Relaxed structures: amorphous C64Si22H14 at 2.324 g/cm³

A learned potential made each cell by melting and quenching, and DFT then relaxed it at 0 K.

A cell of the glass, at a fixed density (C73H16Si25), relaxed in r2SCAN+rVV10:
114
Lattice="10.4455 0 0 0 10.4455 0 0 0 10.4455" pbc="T T T"
H 10.08 2.096 0.054
H 5.994 4.307 0.099
C 6.076 1.024 0.317
C 7.284 7.749 0.333
C 1.918 9.65 0.255
C 5.862 8.038 0.538
Si 4.698 3.808 0.579
C 9.979 6.288 0.594
C 4.829 1.833 0.696
Si 0.619 2.95 0.769
C 7.583 6.535 1.026
C 8.787 5.799 1.155
C 2.132 2.002 1.334
Si 0.96 5.461 1.312
Si 7.38 0.085 1.372
C 5.306 6.978 1.394
H 4.538 1.528 1.707
C 6.444 6.103 1.727
C 1.922 6.98 1.743
Si 1.56 0.262 1.821
C 8.966 4.723 2.078
Si 9.656 0.194 2.241
C 10.341 4.086 2.17
C 4.063 4.525 2.212
Si 3.687 6.404 2.231
C 6.563 4.924 2.531
Si 2.923 3.068 2.724
C 7.844 4.252 2.788
C 5.374 4.261 2.9
C 9.581 9.012 3.051
C 6.886 9.713 3.147
Si 0.599 7.81 3.226
H 5.992 7.792 3.368
C 5.708 8.828 3.367
C 7.901 3.048 3.577
Si 0.895 3.524 3.623
C 5.446 3.118 3.656
C 4.36 9.067 3.712
C 2.17 10.281 3.654
C 8.207 8.944 3.76
C 3.722 10.383 3.809
C 6.67 2.512 3.943
H 7.9 7.879 3.853
Si 9.163 1.637 4.007
C 4.175 2.408 4.026
C 4.527 0.971 4.124
C 3.392 8.091 4.072
C 3.657 6.661 4.249
C 2.038 8.759 4.204
Si 6.441 0.746 4.278
C 1.362 0.641 4.737
C 0.52 1.894 4.654
H 5.346 5.331 4.783
Si 10.3 6.212 4.782
H 5.8 7.019 4.837
C 0.834 4.691 5.044
C 4.979 6.326 5.004
C 8.401 9.481 5.166
C 8.102 0.457 5.38
Si 2.538 5.481 5.452
Si 3.603 3.232 5.691
C 1.898 8.983 5.685
Si 8.426 6.772 5.836
C 1.602 10.349 5.952
Si 0.359 3.177 6.138
H 4.791 6.349 6.08
H 4.669 8.428 6.218
C 8.628 8.596 6.214
H 5.401 0.249 6.271
C 8.113 0.926 6.759
C 2.224 8.095 6.767
C 2.345 6.674 6.884
C 9.275 3.701 7.026
H 6.238 8.228 6.976
C 7.842 3.439 7.099
C 5.245 8.675 7.105
C 1.734 0.477 7.249
C 7.372 2.135 7.172
Si 2.098 2.269 7.249
C 5.402 10.138 7.214
C 7.728 5.945 7.419
C 7.042 4.622 7.458
C 8.664 9.098 7.564
Si 4.808 3.048 7.693
C 9.795 4.754 7.746
C 8.437 0.052 7.819
H 0.434 4.872 7.792
C 5.748 4.609 7.862
H 7.074 6.691 7.877
C 2.565 8.769 8.005
C 6.144 1.842 8.084
H 5.309 5.577 8.096
C 9.043 5.907 8.106
C 5.617 0.433 8.318
C 2.203 10.084 8.278
Si 4.312 8.174 8.629
C 3.221 2.7 8.656
Si 2.906 6.446 8.691
C 8.701 8.243 8.693
C 9.434 7.018 8.809
C 8.294 0.488 9.172
Si 3.013 4.316 9.534
Si 7.253 1.963 9.61
H 0.67 4.735 9.575
C 2.331 0.042 9.692
C 5.616 10.336 9.74
C 8.096 8.615 9.908
H 7.836 3.259 10.006
C 10.328 7.057 9.973
C 5.235 9.026 10.031
Si 3.177 1.622 10.216
C 8.039 9.972 10.158
C 1.369 4.346 10.311
Si 1.635 7.764 10.369

A cell of the glass, at a fixed density (C73H16Si25), relaxed in r2SCAN+rVV10:
114
Lattice="10.4455 0 0 0 10.4455 0 0 0 10.4455" pbc="T T T"
C 3.803 2.762 0.165
Si 10.207 9.952 0.309
Si 7.306 9.63 0.531
H 1.216 3.316 0.583
H 4.492 4.811 0.576
C 7.339 7.741 0.572
C 1.503 5.795 0.694
C 2.693 6.564 0.708
Si 9.078 1.892 0.789
C 2.09 0.588 0.983
C 6.883 5.444 1.146
C 8.705 0.122 1.245
C 4.431 8.076 1.327
C 6.591 4.067 1.394
C 9.851 4.621 1.371
C 3.94 2.189 1.503
C 7.162 6.759 1.591
C 1.094 10.039 1.573
C 0.735 5.272 1.677
H 1.56 9.042 1.672
C 3.356 7.244 1.765
C 2.974 1.233 1.922
H 9.135 5.239 1.939
C 9.756 3.212 1.99
C 6.24 9.678 2.007
C 5.057 8.943 2.24
C 5.871 3.568 2.495
C 4.76 2.682 2.552
H 7.295 7.033 2.632
C 8.5 10.269 2.667
C 0.516 10.364 2.935
C 7.087 10.137 3.036
C 1.095 5.274 3.078
C 2.993 7.081 3.161
C 2.645 1.101 3.297
C 10.175 3.214 3.303
H 7.73 5.293 3.29
H 8.961 7.486 3.403
C 9.608 9.981 3.419
C 4.693 8.813 3.604
C 1.382 0.591 3.747
C 2.03 6.17 3.661
H 10.025 2.342 3.93
C 6.244 3.886 3.855
C 0.446 4.303 3.872
C 4.474 2.441 3.966
C 7.268 4.822 4.147
C 3.78 7.853 4.077
C 6.53 10.319 4.32
C 3.365 1.68 4.356
H 10.375 7.169 4.381
C 9.392 7.653 4.396
C 5.403 9.561 4.557
C 5.445 3.159 4.739
H 1.978 6.142 4.747
C 9.489 9.183 4.673
H 0.675 4.274 4.933
H 7.923 1.346 5.063
C 1.185 0.817 5.187
H 5.013 5.874 5.236
C 7.234 0.579 5.442
C 7.601 5.225 5.398
C 3.797 7.632 5.566
C 2.666 1.37 5.685
H 3.393 5.418 5.737
Si 8.318 6.868 5.723
Si 0.416 9.691 5.814
C 4.186 6.158 5.898
C 1.388 2.012 5.985
Si 8.261 9.602 6.081
C 5.649 3.025 6.2
Si 5.267 8.805 6.185
C 7.034 8.173 6.419
Si 2.282 8.46 6.389
Si 6.077 1.265 6.76
H 4.75 3.319 6.77
Si 7.06 4.165 6.813
C 0.788 2.71 6.963
Si 3.096 0.129 7.064
C 9.745 2.593 7.138
C 8.869 3.653 7.204
C 4.896 10.306 7.212
C 9.696 9.832 7.307
C 9.038 6.822 7.48
C 1.109 5.023 7.6
Si 4.736 6.17 7.675
C 1.592 3.662 7.751
Si 9.738 5.175 7.814
C 1.503 7.537 7.792
C 6.369 5.391 8.016
C 1.874 6.113 7.955
Si 7.271 7.217 7.987
Si 10.139 8.167 8.127
Si 9.416 1.044 8.161
C 2.673 3.383 8.603
Si 7.202 1.361 8.741
C 3.114 5.888 8.738
Si 5.038 9.892 9.035
C 3.33 4.511 9.193
Si 1.867 8.368 9.442
C 2.964 2.216 9.504
C 6.699 10.267 9.469
Si 2.909 0.194 9.595
C 10.258 1.237 9.825
Si 6.957 5.496 9.751
C 6.777 7.339 9.76
C 3.215 6.925 9.853
Si 4.854 7.801 9.944
C 0.068 8.422 9.876
Si 9.103 4.618 10.035
H 1.133 5.596 10.138
Si 7.318 3.06 10.345
C 4.035 4.122 10.33
Si 1.338 1.998 10.42

A cell of the glass, at a fixed density (C73H16Si25), relaxed in r2SCAN+rVV10:
114
Lattice="10.4455 0 0 0 10.4455 0 0 0 10.4455" pbc="T T T"
Si 6.386 7.412 0.116
Si 8.586 4.43 0.157
C 5.249 0.585 0.325
C 3.825 0.994 0.274
C 2.795 0.022 0.431
C 7.865 9.835 0.497
H 7.736 0.471 0.603
C 5.824 5.712 0.615
Si 4.125 4.964 0.822
C 0.814 8.531 0.76
H 5.868 1.297 0.891
H 8.815 9.61 0.986
C 5.393 9.689 0.981
C 6.734 9.054 1.139
Si 9.902 7.369 1.151
Si 9.459 2.55 1.313
C 3.017 9.376 1.254
H 5.55 3.254 1.462
Si 1.111 3.676 1.468
C 1.944 8.506 1.587
C 4.352 9.087 1.656
Si 7.085 5.049 1.878
H 4.551 1.245 2.272
C 6.181 3.436 2.339
Si 0.222 5.545 2.397
C 6.846 9.008 2.625
H 2.098 1.237 2.675
C 2.128 7.642 2.728
H 8.004 0.38 2.754
C 4.569 8.173 2.774
H 0.494 10.416 2.846
Si 3.091 3.942 2.897
C 4.8 1.555 3.278
C 5.991 2.509 3.299
Si 9.31 3.805 3.346
C 5.823 8.239 3.337
C 7.486 10.049 3.315
C 3.403 7.547 3.352
Si 9.695 7.789 3.411
C 1.117 6.885 3.486
C 2.2 1.546 3.728
Si 7.693 6.569 3.736
H 5.018 0.638 3.844
C 3.57 2.286 3.856
Si 0.902 2.941 3.878
C 0.6 10.166 3.909
C 10.208 9.2 4.416
C 3.254 6.777 4.542
C 1.697 0.399 4.563
C 6.35 7.767 4.637
C 1.834 6.438 4.719
C 7.393 10.138 4.7
Si 6.916 2.58 4.863
C 8.176 3.918 4.953
Si 1.856 4.607 5.005
C 7.655 5.361 5.187
C 6.945 8.961 5.329
C 7.642 0.955 5.521
Si 3.89 2.461 5.736
C 6.285 5.487 5.725
C 2.296 10.392 5.724
C 4.105 6.535 5.771
C 5.633 6.901 5.767
H 4.419 0.134 6.014
H 8.998 6.946 6.032
C 5.681 3.006 6.232
C 9.025 3.673 6.153
C 3.124 4.124 6.18
C 5.483 4.515 6.236
C 4.125 5.048 6.233
Si 10.404 9.045 6.239
C 3.502 0.681 6.299
C 8.976 1.148 6.308
C 8.563 5.973 6.286
Si 2.412 7.517 6.429
C 1.815 9.211 6.419
C 9.492 4.902 6.65
C 9.392 2.451 6.748
C 6.779 8.88 6.686
C 6.776 0.892 6.789
C 9.541 0.057 6.952
C 6.139 7.616 7.141
C 6.157 2.037 7.319
H 3.481 0.591 7.39
C 6.577 10.093 7.396
C 0.106 4.983 7.552
Si 7.337 6.296 7.784
C 10.294 2.563 7.854
Si 1.176 6.428 8.086
C 0.384 3.795 8.219
C 10.099 0.177 8.264
Si 9.92 7.892 8.265
H 2.743 2.484 8.384
C 0.209 1.413 8.619
C 5.864 10.003 8.59
C 5.772 2.005 8.685
H 3.75 8.23 8.677
Si 5.243 8.256 8.732
C 10.297 9.484 9.063
C 5.67 0.721 9.315
C 2.351 2.397 9.42
C 5.457 3.254 9.39
C 1.322 1.345 9.462
Si 6.576 4.721 9.502
C 2.14 5.681 9.455
Si 1.485 3.988 9.648
Si 8.572 6.693 9.875
H 7.97 9.644 9.878
C 1.563 0.202 10.23
C 4.39 3.357 10.238
C 0.679 9.539 10.201
C 3.502 2.223 10.282
C 3.037 6.145 10.35
H 3.295 7.2 10.398
